Relaxed surfaces of Cs2MgTe2 (P-4m2)

Miller indices refer to the conventional cell with roughly a = 5.0 Å, c = 8.3 Å. A slab's termination, or an adsorbate's site, needn't be the most stable one. Unless it was free, the lattice is the bulk crystal's, which may come from another functional.

A (001) slab (4 Cs, 2 Mg and 4 Te atoms), relaxed in r2SCAN+rVV10:
10
Lattice="4.9282 0 0 0 4.9282 0 0 0 30.5551" pbc="T T F"
Cs 0 2.464 8.2
Te 2.464 0 9.571
Mg 0 0 11.086
Te 0 2.464 12.594
Cs 2.464 0 13.985
Cs 0 2.464 16.57
Te 2.464 0 17.961
Mg 0 0 19.469
Te 0 2.464 20.984
Cs 2.464 0 22.355

A (112) slab (12 Cs, 6 Mg and 12 Te atoms), relaxed in r2SCAN+rVV10:
30
Lattice="6.9695 0 0 0 10.8994 0 0 0 30.8026" pbc="T T F"
Cs 2.998 7.384 7.617
Cs 1.185 2.114 8.203
Te 6.332 8.726 8.424
Te 4.862 4.095 8.924
Mg 6.631 6.179 9.328
Cs 5.059 0.7 10.735
Te 1.79 6.405 11.08
Mg 3.369 4.088 11.423
Te 1.568 1.936 11.794
Cs 5.156 7.692 12.071
Cs 1.589 9.555 13.448
Te 5.134 4.295 13.687
Mg 6.795 1.991 14.061
Te 5.051 10.651 14.425
Cs 1.654 5.277 14.609
Cs 5.138 7.367 16.194
Te 1.566 1.992 16.378
Mg 3.31 10.652 16.742
Te 1.649 8.348 17.116
Cs 5.074 3.088 17.354
Cs 1.672 4.951 18.732
Te 5.053 10.707 19.008
Mg 6.853 8.555 19.38
Te 5.275 6.239 19.723
Cs 1.574 1.044 20.068
Mg 3.147 6.464 21.475
Te 1.377 8.548 21.879
Te 2.847 3.918 22.378
Cs 4.669 10.53 22.599
Cs 6.483 5.26 23.186

A (113) slab (12 Cs, 6 Mg and 12 Te atoms), relaxed in r2SCAN+rVV10:
30
Lattice="6.9695 0 0 3.4848 13.3983 0 0 0 29.6199" pbc="T T F"
Cs 1.373 1.785 8.242
Cs 2.919 6.389 8.6
Te 4.842 2.802 9.189
Te 6.284 7.424 9.559
Mg 6.554 4.791 10.003
Cs 8.491 12.357 10.296
Te 1.551 0.063 11.396
Mg 3.353 2.236 11.662
Te 1.731 4.555 11.722
Cs 5.176 9.902 12.353
Cs 5.089 5.765 12.913
Te 8.612 10.905 13.641
Te 5.166 2.087 13.818
Mg 10.356 13.116 13.75
Cs 8.615 7.392 14.463
Cs 1.646 2.893 15.157
Te 5.166 8.198 15.802
Mg 6.871 10.568 15.87
Te 5.127 12.778 15.979
Cs 5.089 4.52 16.707
Cs 5.176 0.384 17.267
Te 1.731 5.73 17.898
Mg 3.353 8.05 17.958
Te 8.52 10.223 18.224
Cs 5.007 11.327 19.324
Mg 6.554 5.495 19.617
Te 6.284 2.862 20.061
Te 4.842 7.483 20.431
Cs 2.919 3.896 21.02
Cs 8.342 8.5 21.378

A (111) slab (10 Cs, 5 Mg and 10 Te atoms), relaxed in r2SCAN+rVV10:
25
Lattice="6.9695 0 0 3.4848 9.0756 0 0 0 31.3115" pbc="T T F"
Cs 5.652 1.779 8.229
Te 2.192 0.865 8.508
Cs 8.685 4.56 9.41
Mg 6.515 7.801 9.861
Te 5.133 5.48 10.248
Te 8.803 8.41 11.334
Cs 1.655 0.908 12.187
Mg 3.48 6.346 12.436
Cs 5.135 2.97 12.915
Te 8.618 4.394 13.45
Te 5.189 7.138 14.626
Cs 8.67 8.342 15.102
Mg 6.89 5.061 15.656
Cs 1.701 1.781 16.209
Te 5.189 2.985 16.686
Te 8.618 5.729 17.862
Cs 5.135 7.153 18.397
Mg 3.48 3.777 18.876
Cs 5.14 0.14 19.125
Te 1.833 1.713 19.977
Te 5.133 4.643 21.064
Mg 6.515 2.322 21.451
Cs 8.685 5.563 21.902
Te 5.677 0.183 22.803
Cs 5.652 8.344 23.082
